Relaxed point defects in Ta4AlC3 (P63/mmc)

Each is one defect in a periodic cell, named by the atoms that it adds and removes. Nearby atoms may have rearranged, and its site needn't be the most stable one. Unless it was free, the lattice is the bulk crystal's, which may come from another functional.

One Al vacancy (Al13C42Ta56), relaxed in r2SCAN:
111
Lattice="-7.813 -2.7065 0 6.2504 -5.413 0 0 0 24.1672" pbc="T T T"
C -3.126 -5.414 0.01
C 0 -5.412 0.01
C 3.125 -5.414 0.007
C -4.687 -2.707 0.007
C -1.563 -2.706 0.007
C 1.563 -2.707 0.007
C 0.001 0 0.01
Ta 1.563 -6.314 1.346
Ta -6.243 -3.611 1.35
Ta -3.127 -3.609 1.346
Ta -0.001 -3.601 1.35
Ta 3.12 -3.614 1.35
Ta -1.561 -0.903 1.346
Ta -1.563 -6.315 1.355
C 0.003 -7.218 2.619
C -4.672 -4.52 2.634
C -1.563 -4.508 2.619
C 1.547 -4.52 2.634
C 4.686 -4.513 2.619
C -3.125 -1.804 2.621
C 0 -1.786 2.634
Ta -3.129 -5.41 3.812
Ta 0.004 -5.411 3.812
Ta 3.138 -5.412 3.819
Ta -4.695 -2.696 3.819
Ta -1.568 -2.718 3.819
Ta 1.563 -2.707 3.821
Ta 0 -0.005 3.812
Al 1.515 -6.295 6.042
Al -3.119 -3.66 6.042
Al -0.015 -3.673 6.042
Al -6.298 -3.564 6.042
Al 3.188 -3.59 6.042
Al -1.521 -0.871 6.042
Ta -3.129 -5.41 8.272
Ta 0.004 -5.411 8.272
Ta 3.138 -5.412 8.265
Ta -4.695 -2.696 8.265
Ta -1.568 -2.718 8.265
Ta 1.563 -2.707 8.263
Ta 0 -0.005 8.272
C -4.672 -4.52 9.449
C 1.547 -4.52 9.449
C 0 -1.786 9.449
C 0.003 -7.218 9.465
C -1.563 -4.508 9.465
C 4.686 -4.513 9.465
C -3.125 -1.804 9.462
Ta -1.563 -6.315 10.729
Ta 1.563 -6.314 10.738
Ta -6.243 -3.611 10.734
Ta -3.127 -3.609 10.738
Ta -0.001 -3.601 10.734
Ta 3.12 -3.614 10.734
Ta -1.561 -0.903 10.738
C -3.126 -5.414 12.074
C 0 -5.412 12.074
C 3.125 -5.414 12.077
C -4.687 -2.707 12.077
C -1.563 -2.706 12.077
C 1.563 -2.707 12.076
C 0.001 0 12.074
Ta 0.001 -7.218 13.407
Ta -4.689 -4.512 13.408
Ta -1.562 -4.51 13.407
Ta 1.562 -4.509 13.408
Ta 4.687 -4.511 13.407
Ta -3.125 -1.804 13.409
Ta 0.002 -1.805 13.408
C -1.563 -6.315 14.682
C 1.563 -6.315 14.683
C -6.251 -3.608 14.683
C -3.126 -3.609 14.683
C 0 -3.609 14.683
C 3.126 -3.609 14.683
C -1.562 -0.903 14.683
Ta -3.125 -5.414 15.883
Ta -0.001 -5.413 15.883
Ta 3.125 -5.412 15.884
Ta -4.688 -2.707 15.884
Ta -1.562 -2.707 15.884
Ta 1.563 -2.707 15.882
Ta 0 0.001 15.883
Al -0.001 -7.217 18.125
Al -4.688 -4.511 18.125
Al -1.562 -4.512 18.125
Al 1.563 -4.511 18.125
Al 4.688 -4.51 18.125
Al -3.125 -1.804 18.125
Al 0 -1.804 18.125
Ta -3.125 -5.414 20.368
Ta -0.001 -5.413 20.368
Ta 3.125 -5.412 20.367
Ta -4.688 -2.707 20.367
Ta -1.562 -2.707 20.367
Ta 1.563 -2.707 20.369
Ta 0 0.001 20.368
C -1.563 -6.315 21.569
C 1.563 -6.315 21.568
C -6.251 -3.608 21.568
C -3.126 -3.609 21.568
C 0 -3.609 21.568
C 3.126 -3.609 21.568
C -1.562 -0.903 21.568
Ta 0.001 -7.218 22.844
Ta -4.689 -4.512 22.843
Ta -1.562 -4.51 22.844
Ta 1.562 -4.509 22.843
Ta 4.687 -4.511 22.844
Ta -3.125 -1.804 22.842
Ta 0.002 -1.805 22.843
